Relaxed crystal structures

YMnO3 (Pnma), relaxed in r2SCAN+U:
{"group": "Pnma", "cell": {"a": 5.834, "b": 7.388, "c": 5.279}, "sites": [["Y", "4c", 0.0831, 0.25, 0.4822], ["Mn", "4a", 0, 0, 0], ["O", "4c", 0.4602, 0.25, 0.6146], ["O", "8d", 0.1731, 0.5544, 0.7017]]}

LaY8Mn7O24 (P-1), relaxed in r2SCAN+U:
{"group": "P-1", "cell": {"a": 7.944, "b": 7.619, "c": 7.917, "alpha": 89.05, "beta": 94.96, "gamma": 90.47}, "sites": [["La", "1a", 0, 0, 0], ["Mn", "1b", 0, 0, 0.5], ["Mn", "1c", 0, 0.5, 0], ["Mn", "1d", 0.5, 0, 0], ["Mn", "1e", 0.5, 0.5, 0], ["Mn", "1f", 0.5, 0, 0.5], ["Mn", "1g", 0, 0.5, 0.5], ["Mn", "1h", 0.5, 0.5, 0.5], ["Y", "2i", 0.2915, 0.2587, 0.2145], ["Y", "2i", 0.7728, 0.2543, 0.6867], ["Y", "2i", 0.3003, 0.2504, 0.716], ["Y", "2i", 0.7916, 0.27, 0.2249], ["O", "2i", 0.5373, 0.2512, 0.0801], ["O", "2i", 0.037, 0.2668, 0.5953], ["O", "2i", 0.4312, 0.2498, 0.4684], ["O", "2i", 0.8907, 0.2787, 0.9546], ["O", "2i", 0.4362, 0.5485, 0.2663], ["O", "2i", 0.9428, 0.5738, 0.7685], ["O", "2i", 0.4354, 0.948, 0.2665], ["O", "2i", 0.9267, 0.9358, 0.7193], ["O", "2i", 0.2369, 0.9383, 0.5702], ["O", "2i", 0.7238, 0.9374, 0.062], ["O", "2i", 0.2404, 0.5528, 0.5552], ["O", "2i", 0.7287, 0.5623, 0.0695]]}

LuY8Mn7O24 (P-1), relaxed in r2SCAN+U:
{"group": "P-1", "cell": {"a": 7.819, "b": 7.581, "c": 7.867, "alpha": 89.29, "beta": 94.89, "gamma": 90.16}, "sites": [["Lu", "1a", 0, 0, 0], ["Mn", "1b", 0, 0, 0.5], ["Mn", "1c", 0, 0.5, 0], ["Mn", "1d", 0.5, 0, 0], ["Mn", "1e", 0.5, 0.5, 0], ["Mn", "1f", 0.5, 0, 0.5], ["Mn", "1g", 0, 0.5, 0.5], ["Mn", "1h", 0.5, 0.5, 0.5], ["Y", "2i", 0.2863, 0.2538, 0.2099], ["Y", "2i", 0.7773, 0.2542, 0.6941], ["Y", "2i", 0.3001, 0.2506, 0.7194], ["Y", "2i", 0.7978, 0.2617, 0.225], ["O", "2i", 0.5386, 0.2472, 0.0764], ["O", "2i", 0.0385, 0.2636, 0.5874], ["O", "2i", 0.4276, 0.249, 0.4662], ["O", "2i", 0.9099, 0.2654, 0.9593], ["O", "2i", 0.4389, 0.5505, 0.2637], ["O", "2i", 0.9402, 0.5644, 0.7655], ["O", "2i", 0.4383, 0.9454, 0.265], ["O", "2i", 0.9366, 0.9379, 0.736], ["O", "2i", 0.2362, 0.9416, 0.5648], ["O", "2i", 0.7359, 0.9396, 0.056], ["O", "2i", 0.2412, 0.5557, 0.5569], ["O", "2i", 0.733, 0.5583, 0.0649]]}

Y8BiMn7O24 (P-1), relaxed in r2SCAN+U:
{"group": "P-1", "cell": {"a": 7.902, "b": 7.603, "c": 7.912, "alpha": 89.24, "beta": 95.09, "gamma": 90.31}, "sites": [["Bi", "1a", 0, 0, 0], ["Mn", "1b", 0, 0, 0.5], ["Mn", "1c", 0, 0.5, 0], ["Mn", "1d", 0.5, 0, 0], ["Mn", "1e", 0.5, 0.5, 0], ["Mn", "1f", 0.5, 0, 0.5], ["Mn", "1g", 0, 0.5, 0.5], ["Mn", "1h", 0.5, 0.5, 0.5], ["Y", "2i", 0.2898, 0.2572, 0.2114], ["Y", "2i", 0.7741, 0.2533, 0.6879], ["Y", "2i", 0.3002, 0.2516, 0.7163], ["Y", "2i", 0.7948, 0.2657, 0.2248], ["O", "2i", 0.5379, 0.2504, 0.0792], ["O", "2i", 0.0373, 0.2657, 0.5922], ["O", "2i", 0.4295, 0.2497, 0.4672], ["O", "2i", 0.8945, 0.2748, 0.9554], ["O", "2i", 0.4367, 0.5495, 0.2659], ["O", "2i", 0.9421, 0.5706, 0.7679], ["O", "2i", 0.4365, 0.947, 0.266], ["O", "2i", 0.9288, 0.9356, 0.7232], ["O", "2i", 0.237, 0.9399, 0.5683], ["O", "2i", 0.7286, 0.9372, 0.0615], ["O", "2i", 0.2406, 0.5542, 0.5567], ["O", "2i", 0.7309, 0.5609, 0.0675]]}

Y8CdMn7O24 (P-1), relaxed in r2SCAN+U:
{"group": "P-1", "cell": {"a": 7.868, "b": 7.485, "c": 7.841, "alpha": 90.11, "beta": 95.08, "gamma": 90.59}, "sites": [["Cd", "1a", 0, 0, 0], ["Mn", "1b", 0, 0, 0.5], ["Mn", "1c", 0, 0.5, 0], ["Mn", "1d", 0.5, 0, 0], ["Mn", "1e", 0.5, 0.5, 0], ["Mn", "1f", 0.5, 0, 0.5], ["Mn", "1g", 0, 0.5, 0.5], ["Mn", "1h", 0.5, 0.5, 0.5], ["Y", "2i", 0.2827, 0.2526, 0.2053], ["Y", "2i", 0.7788, 0.2529, 0.6973], ["Y", "2i", 0.3, 0.2468, 0.719], ["Y", "2i", 0.7987, 0.2533, 0.2197], ["O", "2i", 0.5375, 0.25, 0.079], ["O", "2i", 0.0362, 0.2432, 0.5823], ["O", "2i", 0.4277, 0.2502, 0.4643], ["O", "2i", 0.9068, 0.2691, 0.96], ["O", "2i", 0.4373, 0.5513, 0.2645], ["O", "2i", 0.9417, 0.558, 0.7587], ["O", "2i", 0.4371, 0.945, 0.2649], ["O", "2i", 0.9358, 0.9345, 0.7209], ["O", "2i", 0.2358, 0.9456, 0.5653], ["O", "2i", 0.73, 0.9442, 0.0621], ["O", "2i", 0.2352, 0.5534, 0.5589], ["O", "2i", 0.7336, 0.5623, 0.062]]}

NaY8Mn7O24 (P-1), relaxed in r2SCAN+U:
{"group": "P-1", "cell": {"a": 7.803, "b": 9.137, "c": 7.706, "alpha": 67.24, "beta": 94.32, "gamma": 67.04}, "sites": [["Na", "1a", 0, 0, 0], ["Mn", "1b", 0, 0, 0.5], ["Mn", "1d", 0.5, 0, 0], ["Mn", "1f", 0.5, 0, 0.5], ["Mn", "2i", 0.7404, 0.5089, 0.7454], ["Mn", "2i", 0.2491, 0.5023, 0.7502], ["Y", "2i", 0.1483, 0.2501, 0.0738], ["Y", "2i", 0.6592, 0.2478, 0.5853], ["Y", "2i", 0.1722, 0.2487, 0.5997], ["Y", "2i", 0.6801, 0.2437, 0.0951], ["O", "2i", 0.4149, 0.2454, 0.951], ["O", "2i", 0.9148, 0.2433, 0.4596], ["O", "2i", 0.3062, 0.2428, 0.3422], ["O", "2i", 0.7882, 0.2731, 0.8273], ["O", "2i", 0.4691, 0.9471, 0.2732], ["O", "2i", 0.9714, 0.936, 0.7557], ["O", "2i", 0.2661, 0.9484, 0.5865], ["O", "2i", 0.7576, 0.9448, 0.0847], ["O", "2i", 0.167, 0.5473, 0.984], ["O", "2i", 0.6616, 0.5609, 0.4754], ["O", "2i", 0.9622, 0.5507, 0.2818], ["O", "2i", 0.452, 0.5644, 0.7757]]}

CaY8Mn7O24 (P-1), relaxed in r2SCAN+U:
{"group": "P-1", "cell": {"a": 7.859, "b": 7.522, "c": 7.825, "alpha": 89.96, "beta": 94.86, "gamma": 90.63}, "sites": [["Ca", "1a", 0, 0, 0], ["Mn", "1b", 0, 0, 0.5], ["Mn", "1c", 0, 0.5, 0], ["Mn", "1d", 0.5, 0, 0], ["Mn", "1e", 0.5, 0.5, 0], ["Mn", "1f", 0.5, 0, 0.5], ["Mn", "1g", 0, 0.5, 0.5], ["Mn", "1h", 0.5, 0.5, 0.5], ["Y", "2i", 0.2835, 0.2542, 0.2074], ["Y", "2i", 0.7785, 0.2537, 0.6979], ["Y", "2i", 0.3, 0.2455, 0.7201], ["Y", "2i", 0.7976, 0.256, 0.2211], ["O", "2i", 0.5377, 0.2502, 0.079], ["O", "2i", 0.0365, 0.2424, 0.5826], ["O", "2i", 0.4287, 0.2504, 0.4648], ["O", "2i", 0.9075, 0.2711, 0.9607], ["O", "2i", 0.4375, 0.551, 0.2642], ["O", "2i", 0.9423, 0.558, 0.757], ["O", "2i", 0.438, 0.9446, 0.2649], ["O", "2i", 0.9368, 0.9349, 0.7224], ["O", "2i", 0.2361, 0.9449, 0.5649], ["O", "2i", 0.73, 0.9439, 0.0594], ["O", "2i", 0.2355, 0.553, 0.5577], ["O", "2i", 0.7335, 0.5631, 0.062]]}

TlY8Mn7O24 (P-1), relaxed in r2SCAN+U:
{"group": "P-1", "cell": {"a": 7.883, "b": 7.523, "c": 7.916, "alpha": 89.64, "beta": 95.5, "gamma": 90.3}, "sites": [["Tl", "1a", 0, 0, 0], ["Mn", "1b", 0, 0, 0.5], ["Mn", "1c", 0, 0.5, 0], ["Mn", "1d", 0.5, 0, 0], ["Mn", "1e", 0.5, 0.5, 0], ["Mn", "1f", 0.5, 0, 0.5], ["Mn", "1g", 0, 0.5, 0.5], ["Mn", "1h", 0.5, 0.5, 0.5], ["Y", "2i", 0.2876, 0.2548, 0.2068], ["Y", "2i", 0.7771, 0.2534, 0.6913], ["Y", "2i", 0.3005, 0.251, 0.7161], ["Y", "2i", 0.7985, 0.2586, 0.2222], ["O", "2i", 0.5381, 0.2493, 0.0783], ["O", "2i", 0.0371, 0.2598, 0.5866], ["O", "2i", 0.4281, 0.2493, 0.4655], ["O", "2i", 0.9001, 0.2693, 0.9573], ["O", "2i", 0.4371, 0.5504, 0.2655], ["O", "2i", 0.9397, 0.5639, 0.7665], ["O", "2i", 0.4364, 0.9462, 0.2659], ["O", "2i", 0.9309, 0.9348, 0.7353], ["O", "2i", 0.2343, 0.9438, 0.5655], ["O", "2i", 0.7294, 0.941, 0.0655], ["O", "2i", 0.2388, 0.5551, 0.5591], ["O", "2i", 0.7322, 0.5599, 0.0658]]}

CaY8Mn7O24 (P-1), relaxed in r2SCANh:
{"group": "P-1", "cell": {"a": 7.853, "b": 7.465, "c": 7.819, "alpha": 89.94, "beta": 95.05, "gamma": 90.63}, "sites": [["Ca", "1a", 0, 0, 0], ["Mn", "1b", 0, 0, 0.5], ["Mn", "1c", 0, 0.5, 0], ["Mn", "1d", 0.5, 0, 0], ["Mn", "1e", 0.5, 0.5, 0], ["Mn", "1f", 0.5, 0, 0.5], ["Mn", "1g", 0, 0.5, 0.5], ["Mn", "1h", 0.5, 0.5, 0.5], ["Y", "2i", 0.2844, 0.254, 0.2074], ["Y", "2i", 0.7792, 0.2537, 0.6973], ["Y", "2i", 0.3001, 0.2454, 0.7192], ["Y", "2i", 0.7975, 0.2566, 0.2198], ["O", "2i", 0.5373, 0.2504, 0.0777], ["O", "2i", 0.0362, 0.2433, 0.5805], ["O", "2i", 0.4302, 0.2499, 0.4651], ["O", "2i", 0.907, 0.2713, 0.9603], ["O", "2i", 0.4368, 0.5501, 0.2658], ["O", "2i", 0.9417, 0.5582, 0.7591], ["O", "2i", 0.4374, 0.9457, 0.2664], ["O", "2i", 0.9363, 0.937, 0.7212], ["O", "2i", 0.234, 0.9457, 0.5661], ["O", "2i", 0.7294, 0.9448, 0.0597], ["O", "2i", 0.2336, 0.5519, 0.5583], ["O", "2i", 0.7314, 0.5623, 0.0635]]}

CaCeY7Mn7O24 (P1), relaxed in r2SCANh:
{"group": "P1", "cell": {"a": 7.871, "b": 7.494, "c": 7.847, "alpha": 90.01, "beta": 94.66, "gamma": 90.64}, "sites": [["Ca", "1a", -0.0015, 0.9986, 1.0011], ["Mn", "1a", 0.0018, -0.0019, 0.5015], ["Mn", "1a", 0.0036, 0.5005, -0.0011], ["Mn", "1a", 0.496, -0.0032, -0.0035], ["Mn", "1a", 0.4956, 0.5021, -0.0034], ["Mn", "1a", 0.4986, -0.0012, 0.5007], ["Mn", "1a", 0.0013, 0.5017, 0.5032], ["Mn", "1a", 0.4981, 0.5006, 0.5012], ["Y", "1a", 0.2823, 0.2531, 0.2089], ["Y", "1a", 0.7156, 0.7453, 0.7908], ["Y", "1a", 0.7787, 0.2536, 0.6986], ["Y", "1a", 0.2212, 0.746, 0.3015], ["Y", "1a", 0.2994, 0.2447, 0.7196], ["Y", "1a", 0.6993, 0.7544, 0.2815], ["Ce", "1a", 0.7873, 0.258, 0.2217], ["Y", "1a", 0.201, 0.7451, 0.7791], ["O", "1a", 0.5269, 0.2496, 0.0662], ["O", "1a", 0.4605, 0.7492, 0.9189], ["O", "1a", 0.0359, 0.2441, 0.5788], ["O", "1a", 0.9649, 0.755, 0.4202], ["O", "1a", 0.431, 0.2494, 0.4635], ["O", "1a", 0.5684, 0.7501, 0.5352], ["O", "1a", 0.9119, 0.2717, 0.9555], ["O", "1a", 0.0936, 0.7292, 0.0402], ["O", "1a", 0.4396, 0.5491, 0.266], ["O", "1a", 0.5613, 0.4491, 0.7339], ["O", "1a", 0.9428, 0.5609, 0.7613], ["O", "1a", 0.0621, 0.4438, 0.239], ["O", "1a", 0.4405, 0.9449, 0.2664], ["O", "1a", 0.5614, 0.0548, 0.7327], ["O", "1a", 0.9383, 0.936, 0.7226], ["O", "1a", 0.0689, 0.0572, 0.2798], ["O", "1a", 0.2356, 0.9459, 0.5664], ["O", "1a", 0.7662, 0.0481, 0.4403], ["O", "1a", 0.726, 0.9421, 0.0566], ["O", "1a", 0.2677, 0.0517, 0.9375], ["O", "1a", 0.2353, 0.5527, 0.5579], ["O", "1a", 0.7653, 0.4537, 0.4512], ["O", "1a", 0.7274, 0.563, 0.0615], ["O", "1a", 0.2655, 0.4395, 0.9342]]}

CaY7Mn7ThO24 (P1), relaxed in r2SCANh:
{"group": "P1", "cell": {"a": 7.859, "b": 7.561, "c": 7.892, "alpha": 89.31, "beta": 95.13, "gamma": 90.54}, "sites": [["Ca", "1a", 0.0029, 0.9959, 0.9974], ["Mn", "1a", 0.0018, -0.0027, 0.5028], ["Mn", "1a", 0.0082, 0.5019, -0.0045], ["Mn", "1a", 0.4981, -0.002, -0.0033], ["Mn", "1a", 0.4972, 0.5025, -0.0029], ["Mn", "1a", 0.4965, -0.0014, 0.5014], ["Mn", "1a", 0.0009, 0.5056, 0.5077], ["Mn", "1a", 0.4975, 0.5011, 0.5016], ["Y", "1a", 0.2851, 0.2498, 0.2092], ["Y", "1a", 0.7157, 0.7489, 0.7886], ["Y", "1a", 0.7786, 0.2527, 0.6965], ["Y", "1a", 0.2206, 0.7438, 0.3041], ["Y", "1a", 0.2987, 0.2493, 0.7174], ["Y", "1a", 0.6977, 0.7516, 0.2815], ["Th", "1a", 0.7989, 0.257, 0.2232], ["Y", "1a", 0.2035, 0.747, 0.7778], ["O", "1a", 0.5332, 0.2499, 0.0705], ["O", "1a", 0.4643, 0.7506, 0.9217], ["O", "1a", 0.0364, 0.2688, 0.5867], ["O", "1a", 0.9611, 0.7338, 0.4082], ["O", "1a", 0.4297, 0.2505, 0.465], ["O", "1a", 0.5714, 0.7499, 0.5338], ["O", "1a", 0.9099, 0.272, 0.9563], ["O", "1a", 0.0994, 0.7281, 0.0403], ["O", "1a", 0.439, 0.5501, 0.2666], ["O", "1a", 0.5622, 0.4485, 0.7343], ["O", "1a", 0.9413, 0.5693, 0.7661], ["O", "1a", 0.0629, 0.4348, 0.2303], ["O", "1a", 0.435, 0.9489, 0.2675], ["O", "1a", 0.5642, 0.0515, 0.7329], ["O", "1a", 0.937, 0.937, 0.7254], ["O", "1a", 0.0609, 0.0653, 0.2736], ["O", "1a", 0.238, 0.9459, 0.566], ["O", "1a", 0.7622, 0.0535, 0.4378], ["O", "1a", 0.7287, 0.9473, 0.0633], ["O", "1a", 0.2711, 0.0551, 0.9359], ["O", "1a", 0.239, 0.56, 0.5583], ["O", "1a", 0.7616, 0.4459, 0.4474], ["O", "1a", 0.7284, 0.559, 0.0673], ["O", "1a", 0.2686, 0.4397, 0.9325]]}

CaY6Mn5O18 (P21), relaxed in r2SCAN+U:
{"group": "P2_1", "cell": {"a": 12.705, "b": 7.58, "c": 7.798, "beta": 112.31}, "sites": [["Ca", "2a", 0.8319, -0.0007, 0.6628], ["Mn", "2a", 0.8331, -0.0031, 0.1661], ["Mn", "2a", 0.1681, 0.0001, 0.8383], ["Mn", "2a", 0.1683, -0.002, 0.336], ["Mn", "2a", 0.4995, 0.0057, 0.4964], ["Mn", "2a", 0.501, 0.0063, 0.0011], ["Y", "2a", 0.02, 0.25, 0.9666], ["Y", "2a", 0.0319, 0.2362, 0.4888], ["Y", "2a", 0.685, 0.2566, 0.2884], ["Y", "2a", 0.6973, 0.2558, 0.8197], ["Y", "2a", 0.3555, 0.2461, 0.6359], ["Y", "2a", 0.3677, 0.2587, 0.1559], ["O", "2a", 0.7721, 0.2708, 0.5955], ["O", "2a", 0.8569, 0.2386, 0.2597], ["O", "2a", 0.1095, 0.2267, 0.2694], ["O", "2a", 0.1928, 0.258, 0.9339], ["O", "2a", 0.5253, 0.2551, 0.5912], ["O", "2a", 0.4531, 0.2553, 0.9412], ["O", "2a", 0.7906, 0.9314, 0.3664], ["O", "2a", 0.8765, 0.0592, 0.9637], ["O", "2a", 0.6526, 0.9461, 0.6338], ["O", "2a", 0.0144, 0.0553, 0.706], ["O", "2a", 0.9888, 0.9359, 0.3101], ["O", "2a", 0.6753, 0.0575, 0.0225], ["O", "2a", 0.1303, 0.9386, 0.0737], ["O", "2a", 0.206, 0.055, 0.599], ["O", "2a", 0.5402, 0.0618, 0.256], ["O", "2a", 0.4581, 0.954, 0.7437], ["O", "2a", 0.3243, 0.948, 0.9708], ["O", "2a", 0.3444, 0.0654, 0.3618]]}

CaY6Mn5O18 (P1), relaxed in r2SCAN+U:
{"group": "P1", "cell": {"a": 7.61, "b": 7.823, "c": 12.04, "alpha": 75.58, "beta": 89.87, "gamma": 89.91}, "sites": [["Ca", "1a", 0, 0, 0], ["Ca", "1a", 0.4982, 0.5013, 0.9969], ["Y", "1a", 0.2414, 0.7896, 0.8557], ["Y", "1a", 0.2429, 0.6142, 0.1875], ["Y", "1a", 0.2471, 0.2752, 0.8459], ["Y", "1a", 0.2519, 0.4576, 0.5323], ["Y", "1a", 0.2554, 0.945, 0.5176], ["Y", "1a", 0.2596, 0.1225, 0.2018], ["Y", "1a", 0.7421, 0.882, 0.796], ["Y", "1a", 0.7498, 0.061, 0.4796], ["Y", "1a", 0.7514, 0.7219, 0.1496], ["Y", "1a", 0.7521, 0.212, 0.1387], ["Y", "1a", 0.7542, 0.3872, 0.8089], ["Y", "1a", 0.7544, 0.5437, 0.4643], ["Mn", "1a", 0.0018, 0.1665, 0.6611], ["Mn", "1a", 0.0075, 0.3293, 0.3355], ["Mn", "1a", 0.4976, 0.9988, 0.9995], ["Mn", "1a", 0.4988, 0.1686, 0.6633], ["Mn", "1a", 0.5025, 0.6677, 0.6605], ["Mn", "1a", 0.5029, 0.3377, 0.3338], ["Mn", "1a", 0.504, 0.8347, 0.3326], ["Mn", "1a", 0.9942, 0.6743, 0.6591], ["Mn", "1a", 0.9993, 0.4999, 0.998], ["Mn", "1a", 0.9993, 0.8364, 0.3355], ["O", "1a", 0.053, 0.3852, 0.6998], ["O", "1a", 0.0564, 0.695, 0.495], ["O", "1a", 0.0574, 0.7114, 0.0396], ["O", "1a", 0.0584, 0.0507, 0.3754], ["O", "1a", 0.0619, 0.0299, 0.817], ["O", "1a", 0.0647, 0.3487, 0.1797], ["O", "1a", 0.2275, 0.4935, 0.9337], ["O", "1a", 0.2423, 0.8229, 0.2863], ["O", "1a", 0.2457, 0.7279, 0.6829], ["O", "1a", 0.253, 0.3974, 0.3598], ["O", "1a", 0.2632, 0.1595, 0.6072], ["O", "1a", 0.2731, 0.0862, 0.0256], ["O", "1a", 0.4227, 0.7568, 0.0414], ["O", "1a", 0.4381, 0.0175, 0.8418], ["O", "1a", 0.4405, 0.3898, 0.7015], ["O", "1a", 0.4473, 0.3529, 0.1796], ["O", "1a", 0.4479, 0.6905, 0.502], ["O", "1a", 0.4513, 0.0509, 0.3718], ["O", "1a", 0.5561, 0.6487, 0.8148], ["O", "1a", 0.5556, 0.9467, 0.6241], ["O", "1a", 0.5577, 0.6182, 0.2947], ["O", "1a", 0.5585, 0.9786, 0.1632], ["O", "1a", 0.5606, 0.3168, 0.4892], ["O", "1a", 0.5759, 0.2414, 0.959], ["O", "1a", 0.7251, 0.9146, 0.975], ["O", "1a", 0.7383, 0.1792, 0.7135], ["O", "1a", 0.7525, 0.603, 0.6355], ["O", "1a", 0.7545, 0.2762, 0.3101], ["O", "1a", 0.7601, 0.8447, 0.3866], ["O", "1a", 0.7699, 0.5065, 0.0614], ["O", "1a", 0.9377, 0.6548, 0.8155], ["O", "1a", 0.9384, 0.9665, 0.1865], ["O", "1a", 0.939, 0.288, 0.9585], ["O", "1a", 0.9446, 0.9528, 0.62], ["O", "1a", 0.9479, 0.3105, 0.4952], ["O", "1a", 0.9483, 0.6175, 0.2959]]}
